Relaxed structures from a DFT study of the reaction N-H* + SiMe3(NMe2) → N-SiMe3* + HNMe2 (first ligand exchange) on TiN(111), with a full layer of NH in the places of the next N

They can include metastable forms and reference structures, such as a clean host or a free molecule. Learned potentials proposed many of the starting structures, and made any amorphous part.

A slab (C5H27N49O12SiTi48), relaxed in r2SCAN+rVV10 with the first 48 atoms held:
142
Lattice="10.3475 0 0 -5.1737 8.9612 0 0 0 27.5" pbc="T T F"
O 1.725 0 6
O 6.898 0 6
O -0.862 1.494 6
O 4.311 1.494 6
O 1.725 2.987 6
O 6.898 2.987 6
O -0.862 4.481 6
O 4.311 4.481 6
O -3.449 5.974 6
O 1.725 5.974 6
O -0.862 7.468 6
O 4.312 7.468 6
Ti 3.449 0 6.95
Ti 8.623 0 6.95
Ti 0.862 1.494 6.95
Ti 6.036 1.494 6.95
Ti -1.725 2.987 6.95
Ti 3.449 2.987 6.95
Ti 0.862 4.481 6.95
Ti 6.036 4.481 6.95
Ti -1.725 5.974 6.95
Ti 3.449 5.974 6.95
Ti -4.311 7.468 6.95
Ti 0.862 7.468 6.95
N 0 0 8.169
N 5.174 0 8.169
N 2.587 1.494 8.169
N 7.761 1.494 8.169
N 0 2.987 8.169
N 5.174 2.987 8.169
N -2.587 4.481 8.169
N 2.587 4.481 8.169
N 0 5.974 8.169
N 5.174 5.974 8.169
N -2.587 7.468 8.169
N 2.587 7.468 8.169
Ti 1.725 0 9.389
Ti 6.898 0 9.389
Ti -0.862 1.494 9.389
Ti 4.311 1.494 9.389
Ti 1.725 2.987 9.389
Ti 6.898 2.987 9.389
Ti -0.862 4.481 9.389
Ti 4.311 4.481 9.389
Ti -3.449 5.974 9.389
Ti 1.725 5.974 9.389
Ti -0.862 7.468 9.389
Ti 4.312 7.468 9.389
N 3.449 0.001 10.611
N 8.624 0 10.61
N 0.863 1.494 10.611
N 6.036 1.493 10.611
N -1.724 2.987 10.61
N 3.449 2.987 10.611
N 0.863 4.481 10.611
N 6.035 4.481 10.61
N -1.725 5.975 10.61
N 3.449 5.974 10.611
N -4.311 7.469 10.61
N 0.863 7.467 10.611
Ti 2.588 1.496 11.838
Ti 7.761 1.495 11.832
Ti 0 2.988 11.835
Ti 5.174 2.987 11.833
Ti -2.587 4.48 11.828
Ti 2.587 4.479 11.838
Ti -0.002 5.976 11.833
Ti 5.176 5.977 11.833
Ti -2.586 7.468 11.835
Ti 2.587 7.47 11.835
Ti -5.173 8.96 11.835
Ti 0 8.96 11.834
N 6.899 2.986 13.048
N -0.862 4.481 13.049
N -3.448 5.975 13.049
N 1.723 5.975 13.049
N 1.724 -0.001 13.052
N 6.898 -0.001 13.051
N -0.863 1.493 13.05
N 4.31 1.496 13.054
N 1.726 2.988 13.058
N 4.311 4.478 13.05
N -0.862 7.468 13.053
N 4.313 7.468 13.053
Ti 8.625 0.003 14.284
Ti 0.864 1.499 14.283
Ti 6.036 1.489 14.28
Ti 3.449 2.993 14.308
Ti 8.619 2.987 14.28
Ti 0.869 4.48 14.289
Ti 6.038 4.48 14.272
Ti -1.727 5.972 14.28
Ti 3.454 5.976 14.278
Ti -4.312 7.472 14.291
Ti 0.86 7.464 14.288
Ti -1.724 8.958 14.283
N 2.587 7.466 15.348
N 0 0.003 15.359
N 2.587 1.491 15.361
N 7.76 1.494 15.357
N -0.006 2.987 15.351
N 5.179 2.987 15.355
N 2.589 4.484 15.355
N 7.759 4.479 15.356
N 0 5.97 15.358
N 5.175 5.972 15.352
N -2.588 7.466 15.359
N 0.001 8.96 15.358
H 0.019 0.031 16.373
H 5.16 0.018 16.372
H 2.584 1.463 16.376
H 7.759 1.49 16.372
H -0.044 2.994 16.364
H 5.233 2.992 16.367
H 7.754 4.478 16.371
H 2.597 4.629 16.365
H -0.034 5.936 16.371
H 5.199 5.924 16.364
H -2.582 7.464 16.374
H 2.579 7.472 16.361
H 4.241 7.338 17.609
H 0.95 7.301 17.682
H 1.429 3.217 17.881
H 3.768 3.181 17.898
H 0.524 4.619 18.458
H 4.706 4.553 18.497
N 2.618 4.804 18.548
C 1.407 4.005 18.643
C 3.8 3.966 18.663
C 4.171 7.297 18.699
C 1.097 7.308 18.765
H 5.091 6.846 19.08
H 4.143 8.327 19.069
H 1.172 8.352 19.081
H 0.199 6.895 19.231
Si 2.643 6.389 19.276
H 1.291 3.516 19.625
H 3.882 3.473 19.645
C 2.684 6.279 21.149
H 1.813 5.743 21.536
H 3.577 5.755 21.498
H 2.688 7.272 21.606

A slab (C5H27N49O12SiTi48), relaxed in r2SCAN+rVV10 with the first 48 atoms held:
142
Lattice="10.3475 0 0 -5.1737 8.9612 0 0 0 27.5" pbc="T T F"
O 1.725 0 6
O 6.898 0 6
O -0.862 1.494 6
O 4.311 1.494 6
O 1.725 2.987 6
O 6.898 2.987 6
O -0.862 4.481 6
O 4.311 4.481 6
O -3.449 5.974 6
O 1.725 5.974 6
O -0.862 7.468 6
O 4.312 7.468 6
Ti 3.449 0 6.95
Ti 8.623 0 6.95
Ti 0.862 1.494 6.95
Ti 6.036 1.494 6.95
Ti -1.725 2.987 6.95
Ti 3.449 2.987 6.95
Ti 0.862 4.481 6.95
Ti 6.036 4.481 6.95
Ti -1.725 5.974 6.95
Ti 3.449 5.974 6.95
Ti -4.311 7.468 6.95
Ti 0.862 7.468 6.95
N 0 0 8.169
N 5.174 0 8.169
N 2.587 1.494 8.169
N 7.761 1.494 8.169
N 0 2.987 8.169
N 5.174 2.987 8.169
N -2.587 4.481 8.169
N 2.587 4.481 8.169
N 0 5.974 8.169
N 5.174 5.974 8.169
N -2.587 7.468 8.169
N 2.587 7.468 8.169
Ti 1.725 0 9.389
Ti 6.898 0 9.389
Ti -0.862 1.494 9.389
Ti 4.311 1.494 9.389
Ti 1.725 2.987 9.389
Ti 6.898 2.987 9.389
Ti -0.862 4.481 9.389
Ti 4.311 4.481 9.389
Ti -3.449 5.974 9.389
Ti 1.725 5.974 9.389
Ti -0.862 7.468 9.389
Ti 4.312 7.468 9.389
N 3.448 0.001 10.612
N 8.623 0 10.611
N 0.863 1.494 10.611
N 6.036 1.493 10.61
N -1.724 2.987 10.61
N 3.449 2.987 10.612
N 0.863 4.481 10.61
N 6.036 4.481 10.61
N -1.724 5.975 10.61
N 3.45 5.975 10.61
N -4.312 7.468 10.611
N 0.862 7.469 10.61
Ti 0.003 0.001 11.838
Ti 5.175 0.002 11.835
Ti 2.585 1.494 11.838
Ti 7.758 1.495 11.834
Ti 0.001 2.988 11.834
Ti 5.174 2.988 11.835
Ti -2.585 4.482 11.829
Ti 2.589 4.482 11.834
Ti -0.001 5.974 11.832
Ti 5.173 5.972 11.833
Ti -2.587 7.468 11.835
Ti 2.586 7.467 11.834
N 6.897 2.987 13.05
N -0.862 4.482 13.048
N -3.449 5.974 13.049
N -0.862 7.468 13.05
N 4.312 7.465 13.05
N 1.723 0.001 13.058
N 6.897 0.001 13.052
N -0.86 1.494 13.051
N 4.312 1.493 13.053
N 1.723 2.984 13.055
N 4.311 4.481 13.052
N 1.725 5.974 13.051
Ti 3.446 -0.001 14.284
Ti 8.62 0.004 14.278
Ti 0.858 1.49 14.31
Ti 6.034 1.492 14.291
Ti -1.724 2.989 14.273
Ti 3.453 2.989 14.282
Ti 0.867 4.483 14.279
Ti 6.04 4.48 14.28
Ti -1.721 5.971 14.28
Ti 3.454 5.975 14.288
Ti -4.312 7.473 14.288
Ti 0.861 7.469 14.283
N 2.589 7.469 15.349
N 10.344 0 15.356
N 2.59 1.495 15.362
N 7.762 1.496 15.353
N -0.002 2.993 15.355
N 5.175 2.988 15.359
N -2.585 4.481 15.356
N 2.588 4.482 15.357
N 0.001 5.974 15.356
N 5.177 5.976 15.358
N -2.583 7.462 15.352
N -0.002 8.96 15.359
H 5.144 -0.001 16.373
H 2.618 1.508 16.376
H 7.787 1.537 16.365
H -0.036 3.037 16.366
H 5.174 2.994 16.373
H -2.584 4.479 16.371
H 2.58 4.457 16.372
H 0.005 5.975 16.371
H 5.22 5.965 16.371
H -2.571 7.427 16.365
H 2.581 7.462 16.361
H 5.041 8.888 16.366
H 7.066 0.001 17.646
H 3.544 6.123 17.676
H 0.509 1.676 17.882
H -3.488 8.615 17.878
H 9.195 1.775 18.473
H 6.132 7.125 18.487
C -0.182 1.306 18.649
N 4.889 8.821 18.55
C -4.147 8.202 18.652
C 1.958 8.885 18.735
C 3.517 6.233 18.763
H 2.606 5.748 19.123
H 1.088 8.319 19.08
H 7.043 0.93 19.15
H 4.362 5.678 19.179
Si 3.524 8.027 19.289
H 0.194 1.645 19.628
H -3.665 8.374 19.628
C 3.619 8.101 21.162
H 8.804 0.172 21.52
H 4.524 7.612 21.533
H 2.764 7.602 21.625

A slab (C5H27N49O12SiTi48), relaxed in r2SCAN+rVV10 with the first 48 atoms held:
142
Lattice="10.3475 0 0 -5.1737 8.9612 0 0 0 27.5" pbc="T T F"
O 1.725 0 6
O 6.898 0 6
O -0.862 1.494 6
O 4.311 1.494 6
O 1.725 2.987 6
O 6.898 2.987 6
O -0.862 4.481 6
O 4.311 4.481 6
O -3.449 5.974 6
O 1.725 5.974 6
O -0.862 7.468 6
O 4.312 7.468 6
Ti 3.449 0 6.95
Ti 8.623 0 6.95
Ti 0.862 1.494 6.95
Ti 6.036 1.494 6.95
Ti -1.725 2.987 6.95
Ti 3.449 2.987 6.95
Ti 0.862 4.481 6.95
Ti 6.036 4.481 6.95
Ti -1.725 5.974 6.95
Ti 3.449 5.974 6.95
Ti -4.311 7.468 6.95
Ti 0.862 7.468 6.95
N 0 0 8.169
N 5.174 0 8.169
N 2.587 1.494 8.169
N 7.761 1.494 8.169
N 0 2.987 8.169
N 5.174 2.987 8.169
N -2.587 4.481 8.169
N 2.587 4.481 8.169
N 0 5.974 8.169
N 5.174 5.974 8.169
N -2.587 7.468 8.169
N 2.587 7.468 8.169
Ti 1.725 0 9.389
Ti 6.898 0 9.389
Ti -0.862 1.494 9.389
Ti 4.311 1.494 9.389
Ti 1.725 2.987 9.389
Ti 6.898 2.987 9.389
Ti -0.862 4.481 9.389
Ti 4.311 4.481 9.389
Ti -3.449 5.974 9.389
Ti 1.725 5.974 9.389
Ti -0.862 7.468 9.389
Ti 4.312 7.468 9.389
N 3.449 0.001 10.612
N 8.623 0 10.611
N 0.864 1.494 10.613
N 6.036 1.493 10.611
N -1.724 2.987 10.61
N 3.449 2.987 10.612
N 0.863 4.481 10.611
N 6.035 4.481 10.611
N -1.725 5.975 10.611
N 3.449 5.974 10.612
N -4.311 7.469 10.61
N 0.862 7.468 10.612
Ti 2.588 1.496 11.839
Ti 7.761 1.495 11.832
Ti 0.001 2.989 11.835
Ti 5.174 2.987 11.834
Ti -2.586 4.48 11.83
Ti 2.586 4.479 11.839
Ti -0.002 5.976 11.834
Ti 5.175 5.977 11.834
Ti -2.586 7.468 11.835
Ti 2.587 7.47 11.835
Ti -5.173 8.96 11.834
Ti 0 8.96 11.835
N 9.484 1.493 13.05
N 6.899 2.986 13.049
N 6.898 -0.001 13.052
N 4.309 1.496 13.056
N 1.726 2.988 13.059
N -0.861 4.481 13.051
N 4.311 4.478 13.052
N -3.448 5.975 13.05
N 1.722 5.974 13.05
N -0.863 7.468 13.053
N 4.313 7.468 13.053
N -3.449 8.96 13.052
Ti 8.624 0.002 14.285
Ti 0.864 1.497 14.281
Ti 6.036 1.49 14.281
Ti 3.448 2.994 14.311
Ti 8.619 2.987 14.28
Ti 0.867 4.479 14.292
Ti 6.038 4.48 14.274
Ti -1.727 5.972 14.282
Ti 3.453 5.976 14.276
Ti -4.311 7.471 14.291
Ti 0.86 7.465 14.288
Ti -1.724 8.959 14.284
N 2.587 7.465 15.349
N 0 0.002 15.358
N 2.587 1.489 15.362
N 7.76 1.493 15.357
N -0.006 2.985 15.352
N 5.18 2.987 15.356
N 2.588 4.484 15.357
N 7.759 4.479 15.357
N 0.001 5.97 15.36
N 5.174 5.971 15.352
N -2.588 7.466 15.359
N 0.001 8.959 15.358
H 0.023 0.04 16.371
H 5.161 0.02 16.372
H 2.581 1.466 16.376
H 7.762 1.49 16.372
H -0.041 2.99 16.365
H 5.233 2.99 16.368
H 7.757 4.48 16.372
H 2.599 4.652 16.364
H 5.195 5.926 16.364
H -0.034 5.952 16.374
H -2.589 7.47 16.374
H 2.58 7.466 16.361
H 4.27 7.388 17.578
H 0.957 7.352 17.712
H 3.727 3.24 17.878
H 1.391 3.331 17.893
H 4.709 4.592 18.448
H 0.53 4.752 18.5
N 2.627 4.887 18.548
C 3.795 4.026 18.64
C 1.401 4.115 18.661
C 4.216 7.357 18.669
C 1.143 7.402 18.788
H 5.136 6.898 19.04
H 4.206 8.39 19.031
H 1.251 8.458 19.054
Si 2.688 6.469 19.277
H 0.255 7.03 19.304
H 3.889 3.534 19.621
H 1.294 3.622 19.641
C 2.769 6.369 21.149
H 3.653 5.818 21.478
H 1.892 5.865 21.562
H 2.817 7.364 21.599

A slab (C5H27N49O12SiTi48), relaxed in r2SCAN+rVV10 with the first 48 atoms held:
142
Lattice="10.3475 0 0 -5.1737 8.9612 0 0 0 27.5" pbc="T T F"
O 1.725 0 6
O 6.898 0 6
O -0.862 1.494 6
O 4.312 1.494 6
O 1.725 2.987 6
O 6.898 2.987 6
O -0.862 4.481 6
O 4.312 4.481 6
O -3.449 5.974 6
O 1.725 5.974 6
O -0.862 7.468 6
O 4.312 7.468 6
Ti 3.449 0 6.95
Ti 8.623 0 6.95
Ti 0.862 1.494 6.95
Ti 6.036 1.494 6.95
Ti -1.725 2.987 6.95
Ti 3.449 2.987 6.95
Ti 0.862 4.481 6.95
Ti 6.036 4.481 6.95
Ti -1.725 5.974 6.95
Ti 3.449 5.974 6.95
Ti -4.312 7.468 6.95
Ti 0.862 7.468 6.95
N 0 0 8.17
N 5.174 0 8.17
N 2.587 1.494 8.17
N 7.761 1.494 8.17
N 0 2.987 8.17
N 5.174 2.987 8.17
N -2.587 4.481 8.17
N 2.587 4.481 8.17
N 0 5.974 8.17
N 5.174 5.974 8.17
N -2.587 7.468 8.17
N 2.587 7.468 8.17
Ti 1.725 0 9.389
Ti 6.898 0 9.389
Ti -0.862 1.494 9.389
Ti 4.312 1.494 9.389
Ti 1.725 2.987 9.389
Ti 6.898 2.987 9.389
Ti -0.862 4.481 9.389
Ti 4.312 4.481 9.389
Ti -3.449 5.974 9.389
Ti 1.725 5.974 9.389
Ti -0.862 7.468 9.389
Ti 4.312 7.468 9.389
N 3.45 0 10.61
N 8.624 0 10.61
N 0.863 1.495 10.609
N 6.037 1.494 10.612
N -1.724 2.988 10.612
N 3.45 2.988 10.61
N 0.862 4.481 10.612
N 6.037 4.481 10.61
N -1.725 5.974 10.611
N 3.45 5.975 10.612
N -4.311 7.468 10.612
N 0.862 7.467 10.61
Ti 0 0.004 11.833
Ti 5.173 0.001 11.832
Ti 2.588 1.494 11.829
Ti 7.763 1.492 11.834
Ti 0.001 2.986 11.836
Ti 5.176 2.989 11.834
Ti 2.585 4.48 11.834
Ti 7.758 4.482 11.838
Ti 0.001 5.974 11.836
Ti 5.177 5.973 11.838
Ti -2.586 7.468 11.835
Ti 2.586 7.471 11.834
N 1.725 0 13.049
N 4.312 1.492 13.047
N 4.312 7.47 13.049
N 6.9 0.001 13.052
N -0.862 1.493 13.053
N 1.724 2.987 13.05
N 6.897 2.989 13.054
N -0.862 4.481 13.052
N 4.314 4.48 13.052
N 1.724 5.973 13.052
N 6.897 5.973 13.059
N -0.862 7.468 13.051
Ti 3.453 0.003 14.281
Ti 8.629 0.003 14.289
Ti 0.867 1.496 14.281
Ti 6.041 1.491 14.279
Ti -1.721 2.986 14.282
Ti 3.45 2.987 14.272
Ti 0.861 4.483 14.292
Ti 6.031 4.485 14.31
Ti -1.728 5.976 14.284
Ti 3.447 5.973 14.279
Ti 0.861 7.468 14.283
Ti 6.035 7.464 14.288
N 2.59 7.467 15.349
N 5.175 0 15.357
N 2.589 1.494 15.356
N 7.762 1.493 15.358
N 0.002 2.987 15.359
N 5.172 2.982 15.355
N -2.584 4.479 15.362
N 2.589 4.479 15.352
N -0.001 5.975 15.359
N 5.17 5.975 15.355
N -2.583 7.473 15.352
N -5.17 8.96 15.358
H 0.047 0.009 16.371
H 2.592 1.496 16.371
H 7.752 1.516 16.372
H 5.141 2.934 16.367
H 0 2.981 16.373
H 2.617 4.436 16.364
H -2.557 4.463 16.376
H -0.031 5.975 16.373
H 5.043 6.047 16.366
H -2.569 7.51 16.365
H 2.584 7.474 16.361
H 0.006 8.959 16.372
H 1.88 5.976 17.633
H 3.536 8.812 17.677
H 5.695 4.31 17.882
H -3.494 6.342 17.877
H 4.037 4.196 18.479
N 4.884 6.12 18.546
H -4.238 7.828 18.474
C 6.188 6.753 18.646
C 5.003 4.675 18.65
C 1.95 6.036 18.722
C 3.489 8.697 18.763
H 7.736 0.204 19.107
H 1.872 5.022 19.122
H 1.078 6.59 19.081
H 9.489 0.302 19.199
Si 3.51 6.901 19.283
H 5.385 4.345 19.63
H -3.677 6.593 19.625
C 3.598 6.82 21.156
H 3.614 5.786 21.51
H 4.498 7.312 21.533
H 2.738 7.312 21.617

A slab (C3H20N48O12SiTi48), relaxed in r2SCAN+rVV10 with the first 48 atoms held:
132
Lattice="10.3475 0 0 -5.1737 8.9612 0 0 0 27.5" pbc="T T F"
O 1.725 0 6
O 6.898 0 6
O -0.862 1.494 6
O 4.311 1.494 6
O 1.725 2.987 6
O 6.898 2.987 6
O -0.862 4.481 6
O 4.311 4.481 6
O -3.449 5.974 6
O 1.725 5.974 6
O -0.862 7.468 6
O 4.312 7.468 6
Ti 3.449 0 6.95
Ti 8.623 0 6.95
Ti 0.862 1.494 6.95
Ti 6.036 1.494 6.95
Ti -1.725 2.987 6.95
Ti 3.449 2.987 6.95
Ti 0.862 4.481 6.95
Ti 6.036 4.481 6.95
Ti -1.725 5.974 6.95
Ti 3.449 5.974 6.95
Ti -4.311 7.468 6.95
Ti 0.862 7.468 6.95
N 0 0 8.169
N 5.174 0 8.169
N 2.587 1.494 8.169
N 7.761 1.494 8.169
N 0 2.987 8.169
N 5.174 2.987 8.169
N -2.587 4.481 8.169
N 2.587 4.481 8.169
N 0 5.974 8.169
N 5.174 5.974 8.169
N -2.587 7.468 8.169
N 2.587 7.468 8.169
Ti 1.725 0 9.389
Ti 6.898 0 9.389
Ti -0.862 1.494 9.389
Ti 4.311 1.494 9.389
Ti 1.725 2.987 9.389
Ti 6.898 2.987 9.389
Ti -0.862 4.481 9.389
Ti 4.311 4.481 9.389
Ti -3.449 5.974 9.389
Ti 1.725 5.974 9.389
Ti -0.862 7.468 9.389
Ti 4.312 7.468 9.389
N 0.859 1.493 10.609
N 6.037 1.493 10.611
N 3.45 2.991 10.609
N 8.621 2.985 10.61
N 0.863 4.482 10.611
N 6.035 4.484 10.611
N -1.721 5.974 10.61
N 3.449 5.979 10.614
N 0.866 7.466 10.615
N 6.035 7.467 10.611
N -1.722 8.959 10.609
N 3.446 8.959 10.615
Ti 2.587 1.494 11.816
Ti 7.761 1.492 11.84
Ti -0.003 2.988 11.826
Ti 5.176 2.99 11.825
Ti -2.586 4.481 11.829
Ti 2.587 4.486 11.837
Ti 0.002 5.975 11.841
Ti 5.172 5.976 11.84
Ti -2.585 7.466 11.825
Ti 0.005 8.96 11.836
Ti 5.17 8.959 11.836
Ti 2.587 7.468 11.858
N 4.312 1.495 13.036
N 1.723 2.987 13.036
N 6.898 2.988 13.048
N -0.863 4.479 13.048
N -3.448 5.974 13.048
N -3.448 8.96 13.036
N 9.479 1.487 13.053
N 4.309 4.489 13.053
N 1.727 5.98 13.07
N -0.854 7.465 13.053
N 4.305 7.467 13.069
N 1.729 8.956 13.069
Ti 0.866 1.504 14.263
Ti 6.04 1.491 14.275
Ti -1.719 2.992 14.279
Ti 3.457 2.981 14.262
Ti 0.863 4.487 14.276
Ti 6.036 4.475 14.279
Ti -1.73 5.977 14.279
Ti 3.448 5.982 14.325
Ti 0.869 7.467 14.323
Ti 6.032 7.467 14.274
Ti -1.733 8.958 14.262
Ti 3.446 8.959 14.323
N 0.02 0.012 15.323
N 5.154 0.012 15.324
N 2.587 1.494 15.339
N 2.587 4.458 15.324
N 7.76 1.502 15.363
N 0.005 2.988 15.35
N 5.172 2.983 15.35
N -2.587 4.481 15.353
N -0.007 5.969 15.364
N 5.182 5.971 15.364
N -2.589 7.472 15.35
N 2.587 7.468 15.496
H 0.107 0.05 16.328
H 5.077 0.068 16.328
H 2.58 4.363 16.328
H 2.588 1.493 16.354
H 7.75 1.563 16.376
H 0.011 2.982 16.365
H 5.165 2.979 16.365
H 7.759 4.481 16.368
H -0.057 5.933 16.376
H 5.241 5.948 16.376
H -2.589 7.48 16.365
Si 2.587 7.468 17.232
H 6.308 0.511 17.81
H 1.579 5.207 17.809
H 5.049 7.725 17.81
H 9.378 0.322 17.923
H 3.35 5.161 17.924
H 0.207 7.962 17.923
C 2.466 5.784 18.083
C 4.106 8.206 18.083
C 1.189 8.416 18.083
H 2.404 5.978 19.159
H 3.969 8.056 19.159
H 1.387 8.371 19.159

A slab (C3H20N48O12SiTi48), relaxed in r2SCAN+rVV10 with the first 48 atoms held:
132
Lattice="10.3475 0 0 -5.1737 8.9612 0 0 0 27.5" pbc="T T F"
O 1.725 0 6
O 6.898 0 6
O -0.862 1.494 6
O 4.312 1.494 6
O 1.725 2.987 6
O 6.898 2.987 6
O -0.862 4.481 6
O 4.312 4.481 6
O -3.449 5.974 6
O 1.725 5.974 6
O -0.862 7.468 6
O 4.312 7.468 6
Ti 3.449 0 6.95
Ti 8.623 0 6.95
Ti 0.862 1.494 6.95
Ti 6.036 1.494 6.95
Ti -1.725 2.987 6.95
Ti 3.449 2.987 6.95
Ti 0.862 4.481 6.95
Ti 6.036 4.481 6.95
Ti -1.725 5.974 6.95
Ti 3.449 5.974 6.95
Ti -4.312 7.468 6.95
Ti 0.862 7.468 6.95
N 0 0 8.17
N 5.174 0 8.17
N 2.587 1.494 8.17
N 7.761 1.494 8.17
N 0 2.987 8.17
N 5.174 2.987 8.17
N -2.587 4.481 8.17
N 2.587 4.481 8.17
N 0 5.974 8.17
N 5.174 5.974 8.17
N -2.587 7.468 8.17
N 2.587 7.468 8.17
Ti 1.725 0 9.389
Ti 6.898 0 9.389
Ti -0.862 1.494 9.389
Ti 4.312 1.494 9.389
Ti 1.725 2.987 9.389
Ti 6.898 2.987 9.389
Ti -0.862 4.481 9.389
Ti 4.312 4.481 9.389
Ti -3.449 5.974 9.389
Ti 1.725 5.974 9.389
Ti -0.862 7.468 9.389
Ti 4.312 7.468 9.389
N 0.86 1.493 10.608
N 6.038 1.493 10.611
N 3.45 2.99 10.608
N 8.622 2.985 10.61
N 0.863 4.483 10.612
N 6.035 4.484 10.609
N -1.721 5.974 10.61
N 3.449 5.979 10.615
N 0.867 7.466 10.614
N 6.035 7.467 10.611
N -1.722 8.96 10.609
N 3.447 8.959 10.614
Ti 2.587 1.495 11.816
Ti 7.761 1.491 11.84
Ti -0.002 2.987 11.826
Ti 5.177 2.991 11.825
Ti -2.587 4.482 11.828
Ti 2.588 4.485 11.837
Ti 0.003 5.977 11.84
Ti 5.173 5.975 11.84
Ti -2.586 7.465 11.825
Ti 0.005 8.96 11.836
Ti 5.171 8.959 11.836
Ti 2.587 7.469 11.858
N 4.313 1.495 13.036
N 1.723 2.987 13.037
N 6.898 2.988 13.048
N -0.863 4.48 13.046
N -3.448 5.974 13.048
N -3.449 8.96 13.037
N 9.479 1.487 13.053
N 4.31 4.489 13.053
N 1.727 5.98 13.069
N -0.854 7.466 13.052
N 4.305 7.466 13.069
N 1.729 8.957 13.07
Ti 0.866 1.504 14.264
Ti 6.041 1.49 14.277
Ti -1.718 2.992 14.278
Ti 3.458 2.981 14.262
Ti 0.864 4.487 14.277
Ti 6.037 4.474 14.279
Ti -1.731 5.977 14.278
Ti 3.448 5.983 14.325
Ti 0.87 7.466 14.322
Ti 6.031 7.467 14.277
Ti -1.733 8.957 14.263
Ti 3.446 8.96 14.323
N 0.019 0.013 15.326
N 5.154 0.01 15.325
N 2.588 1.493 15.339
N 2.588 4.459 15.324
N 7.761 1.504 15.362
N 0.005 2.989 15.35
N 5.172 2.982 15.351
N -2.586 4.481 15.353
N -0.009 5.97 15.361
N 5.181 5.97 15.363
N -2.59 7.471 15.351
N 2.587 7.468 15.494
H 0.099 0.051 16.332
H 5.076 0.061 16.33
H 2.581 4.365 16.33
H 2.591 1.493 16.354
H 7.764 1.565 16.375
H 0.01 2.983 16.365
H 5.166 2.979 16.366
H -2.573 4.483 16.367
H -0.065 5.942 16.374
H 5.239 5.936 16.375
H -2.586 7.481 16.366
Si 2.582 7.465 17.23
H 6.372 0.577 17.758
H 1.47 5.233 17.751
H 5.068 7.627 17.758
H 9.435 0.23 17.982
H 3.228 5.143 17.981
H 0.245 8.058 17.98
C 2.351 5.79 18.078
C 4.143 8.108 18.082
C 1.242 8.496 18.08
H 2.227 5.993 19.147
H 1.478 8.497 19.149
H 4.027 7.902 19.151

A slab (C3H20N48O12SiTi48), relaxed in r2SCAN+rVV10 with the first 48 atoms held:
132
Lattice="10.3475 0 0 -5.1737 8.9612 0 0 0 27.5" pbc="T T F"
O 1.725 0 6
O 6.898 0 6
O -0.862 1.494 6
O 4.311 1.494 6
O 1.725 2.987 6
O 6.898 2.987 6
O -0.862 4.481 6
O 4.311 4.481 6
O -3.449 5.974 6
O 1.725 5.974 6
O -0.862 7.468 6
O 4.312 7.468 6
Ti 3.449 0 6.95
Ti 8.623 0 6.95
Ti 0.862 1.494 6.95
Ti 6.036 1.494 6.95
Ti -1.725 2.987 6.95
Ti 3.449 2.987 6.95
Ti 0.862 4.481 6.95
Ti 6.036 4.481 6.95
Ti -1.725 5.974 6.95
Ti 3.449 5.974 6.95
Ti -4.311 7.468 6.95
Ti 0.862 7.468 6.95
N 0 0 8.169
N 5.174 0 8.169
N 2.587 1.494 8.169
N 7.761 1.494 8.169
N 0 2.987 8.169
N 5.174 2.987 8.169
N -2.587 4.481 8.169
N 2.587 4.481 8.169
N 0 5.974 8.169
N 5.174 5.974 8.169
N -2.587 7.468 8.169
N 2.587 7.468 8.169
Ti 1.725 0 9.389
Ti 6.898 0 9.389
Ti -0.862 1.494 9.389
Ti 4.311 1.494 9.389
Ti 1.725 2.987 9.389
Ti 6.898 2.987 9.389
Ti -0.862 4.481 9.389
Ti 4.311 4.481 9.389
Ti -3.449 5.974 9.389
Ti 1.725 5.974 9.389
Ti -0.862 7.468 9.389
Ti 4.312 7.468 9.389
N 0.868 1.498 10.607
N 6.033 1.495 10.613
N 3.449 2.99 10.612
N 8.618 2.986 10.609
N 0.858 4.475 10.613
N 6.025 4.485 10.611
N -1.724 5.971 10.609
N 3.448 5.978 10.615
N -4.305 7.469 10.607
N 0.868 7.46 10.614
N -1.718 8.96 10.611
N 3.449 8.96 10.611
Ti 0.011 0.002 11.819
Ti 2.597 1.491 11.822
Ti 7.752 1.491 11.84
Ti -0.018 2.973 11.835
Ti 5.173 2.989 11.836
Ti 2.581 4.489 11.835
Ti 7.742 4.478 11.813
Ti -0.004 5.971 11.839
Ti 5.173 5.995 11.841
Ti -2.574 7.463 11.841
Ti 2.588 7.479 11.842
Ti 0.02 8.946 11.831
N -0.858 1.488 13.04
N 4.307 1.507 13.046
N 1.726 2.985 13.04
N -0.854 4.475 13.044
N 6.9 5.969 13.048
N -3.448 8.96 13.042
N 6.9 2.987 13.051
N 4.305 4.494 13.057
N 1.721 5.985 13.059
N -0.858 7.467 13.053
N 4.303 7.456 13.06
N 1.726 8.951 13.07
Ti 8.692 0.044 14.208
Ti 3.449 0 14.269
Ti 0.878 1.496 14.269
Ti 6.041 1.488 14.278
Ti -1.724 2.987 14.274
Ti 0.914 4.476 14.341
Ti 6.046 4.479 14.276
Ti 3.441 5.922 14.336
Ti -1.735 5.965 14.275
Ti 0.81 7.443 14.278
Ti -4.307 7.472 14.281
Ti 3.431 3.035 14.358
N 0.017 0.011 15.333
N 5.164 0.003 15.344
N 2.588 4.49 15.256
N -2.588 7.466 15.35
N 2.592 1.486 15.353
N 7.764 1.465 15.365
N -0.006 2.978 15.351
N 5.186 2.979 15.358
N 7.758 4.471 15.359
N -0.028 5.958 15.358
N 5.181 5.982 15.356
N 2.508 7.465 15.683
H 2.303 8.478 15.813
H 0.011 0.031 16.344
H 5.104 0.026 16.354
H 2.575 1.49 16.367
H 7.82 1.604 16.37
H 0.013 2.966 16.365
H 5.196 2.978 16.373
H -2.567 4.492 16.373
H -0.042 5.938 16.372
H 5.234 5.93 16.368
H -2.587 7.478 16.365
Si 2.584 7.106 17.417
H 3.453 4.77 17.634
H 1.705 4.778 17.658
H 0.154 7.54 17.941
H 5.038 7.523 17.85
C 2.586 5.33 17.986
H 9.261 0.037 18.082
H 6.289 0.055 18.116
C 4.086 7.912 18.218
C 1.12 7.932 18.271
H 2.6 5.356 19.081
H 4.047 7.723 19.295
H 1.193 7.763 19.349
